Relaxed structures: I4/mmm In(110) on P2/c ScTaO4(11-1)

4 cells of In(110) on 1 of ScTaO4(11-1), with [1-1-1] along [101]; the film is strained by +4.5% and +0.4% in the plane and −3.9% along its normal. The learned potential PET-MAD placed the film on the substrate, for up to three pairs of terminations. DFT then relaxed up to 6 Å on each side of the interface, with the rest of the substrate held and the rest of the film rigid, and the same atoms of each slab alone.

The interface (20 In, 48 O, 12 Sc and 12 Ta atoms), relaxed in r2SCAN+rVV10:
92
Lattice="6.9225 0 0 3.2428 6.6907 0 0 0 43.2" pbc="T T F"
O 1.936 0.581 7.496
O 4.619 0.697 7.608
O 6.967 2.716 7.734
Sc 5.053 2.592 8.341
O 3 3.195 8.281
O 5.248 4.783 8.374
Ta 6.659 6.241 8.461
Ta 1.483 2.024 8.609
Sc 3.284 5.258 8.838
O 8.111 5.183 9.219
O 7.076 0.531 9.511
O 2.951 0.703 9.84
O 5.247 2.498 10.373
O 8.014 2.63 10.537
O 3.421 4.621 10.769
Ta 6.701 1.195 11.305
Sc 8.273 4.528 11.267
O 6.254 5.051 11.445
O 8.497 6.685 11.622
Sc 3.242 0.51 11.836
Ta 4.854 3.837 11.774
O 1.181 0.402 12.29
O 3.424 2.443 12.519
O 6.209 2.551 12.707
O 8.509 4.384 13.382
O 4.369 4.505 13.576
O 6.633 6.528 13.816
Ta 2.978 3.083 14.33
Sc 4.6 6.429 14.329
O 6.246 0.243 14.466
O 1.55 1.879 14.63
Sc 6.439 2.383 14.766
Ta 8.061 5.73 14.766
O 4.406 2.285 15.28
O 6.67 4.307 15.519
O 2.53 4.428 15.713
O 4.83 6.261 16.388
O 7.612 6.382 16.582
O 6.633 1.714 16.822
Sc 4.6 1.615 17.335
Ta 6.221 4.959 17.335
O 2.566 2.119 17.471
O 4.793 3.755 17.636
Ta 1.138 0.916 17.771
Sc 2.76 4.26 17.772
O 7.649 4.161 18.285
O 9.912 6.184 18.525
O 5.772 6.305 18.719
O 4.839 1.45 19.385
O 7.615 1.56 19.587
O 2.946 3.595 19.815
Ta 6.196 0.148 20.329
Sc 7.827 3.489 20.3
O 5.802 3.992 20.479
O 8.017 5.64 20.64
Ta 4.36 2.796 20.78
Sc 5.99 6.133 20.795
O 3.941 6.033 21.313
O 3.003 1.351 21.515
O 5.776 1.484 21.726
O 8.107 3.338 22.323
O 3.942 3.451 22.577
O 6.152 5.449 22.881
Sc 4.071 5.39 23.297
Ta 2.556 1.977 23.378
O 9.009 5.848 23.6
O 1.09 0.787 23.693
Ta 7.554 4.502 23.74
Sc 5.93 1.297 23.759
O 3.974 1.256 24.3
O 6.367 3.168 24.48
O 2.156 3.354 24.671
In 7.097 6.048 26.539
In 3.469 3.438 26.594
In 3.41 6.476 26.721
In 6.535 2.904 26.839
In 2.203 1.298 28.428
In 8.563 4.456 28.977
In 5.262 1.007 29.054
In 5.093 4.871 29.092
In 3.378 2.951 31.278
In 6.839 2.951 31.278
In 3.269 6.296 31.278
In 6.73 6.296 31.278
In 1.702 1.271 33.52
In 5.164 1.271 33.52
In 5.054 4.616 33.52
In 8.516 4.616 33.52
In 3.378 2.949 35.784
In 6.839 2.949 35.784
In 3.269 6.295 35.784
In 6.73 6.295 35.784

The slab of P2/c ScTaO4(11-1) alone (48 O, 12 Sc and 12 Ta atoms), relaxed in r2SCAN+rVV10:
72
Lattice="6.9225 0 0 3.2428 6.6907 0 0 0 30.24" pbc="T T F"
O 1.936 0.581 6.565
O 4.619 0.697 6.677
O 6.967 2.716 6.803
O 3 3.195 7.349
Sc 5.053 2.592 7.41
O 5.248 4.783 7.442
Ta 6.659 6.241 7.529
Ta 1.483 2.024 7.678
Sc 3.284 5.258 7.906
O 8.111 5.183 8.287
O 7.076 0.531 8.58
O 2.951 0.703 8.909
O 5.247 2.498 9.442
O 8.014 2.63 9.606
O 3.421 4.621 9.838
Sc 8.273 4.528 10.336
Ta 6.701 1.195 10.373
O 6.254 5.051 10.513
O 8.497 6.685 10.69
Ta 4.854 3.837 10.843
Sc 3.242 0.51 10.905
O 1.181 0.402 11.358
O 3.424 2.443 11.587
O 6.209 2.551 11.776
O 8.509 4.384 12.451
O 4.369 4.505 12.645
O 6.633 6.528 12.884
Ta 2.978 3.083 13.398
Sc 4.6 6.429 13.398
O 6.246 0.243 13.534
O 1.55 1.879 13.698
Sc 6.439 2.383 13.835
Ta 8.061 5.73 13.834
O 4.406 2.285 14.348
O 6.67 4.307 14.588
O 2.53 4.428 14.782
O 4.83 6.261 15.457
O 7.612 6.382 15.65
O 6.633 1.714 15.89
Sc 4.6 1.615 16.403
Ta 6.221 4.959 16.404
O 2.566 2.119 16.54
O 4.793 3.755 16.704
Ta 1.138 0.916 16.84
Sc 2.76 4.26 16.841
O 7.649 4.161 17.354
O 9.912 6.184 17.594
O 5.772 6.305 17.787
O 4.834 1.448 18.466
O 7.614 1.56 18.651
O 2.94 3.592 18.884
Sc 7.803 3.49 19.329
Ta 6.189 0.164 19.397
O 5.787 3.994 19.549
O 8.031 5.638 19.721
Ta 4.34 2.797 19.869
Sc 6.007 6.151 19.898
O 3.941 6.055 20.393
O 3.02 1.36 20.631
O 5.788 1.49 20.809
O 8.086 3.301 21.33
O 3.951 3.463 21.664
O 6.177 5.491 21.941
Sc 4.085 5.438 22.331
Ta 2.632 1.978 22.548
Ta 7.622 4.435 22.722
Sc 5.982 1.388 22.845
O 9.046 5.888 22.797
O 1.116 0.801 22.871
O 4.055 1.26 23.425
O 6.399 3.292 23.554
O 2.153 3.394 23.689

The strained slab of I4/mmm In(110) alone (20 In atoms), relaxed in r2SCAN+rVV10:
20
Lattice="6.9225 0 0 3.2428 6.6907 0 0 0 22.4" pbc="T T F"
In 3.332 2.857 6.647
In 6.793 2.857 6.647
In 3.223 6.203 6.647
In 6.684 6.203 6.647
In 1.656 1.184 8.907
In 5.117 1.184 8.907
In 5.008 4.529 8.907
In 8.469 4.529 8.907
In 3.333 2.856 11.2
In 6.794 2.856 11.2
In 3.224 6.201 11.2
In 6.685 6.201 11.2
In 1.657 1.176 13.441
In 5.118 1.176 13.441
In 5.009 4.521 13.441
In 8.47 4.521 13.441
In 3.333 2.855 15.705
In 6.794 2.855 15.705
In 3.224 6.2 15.705
In 6.685 6.2 15.705
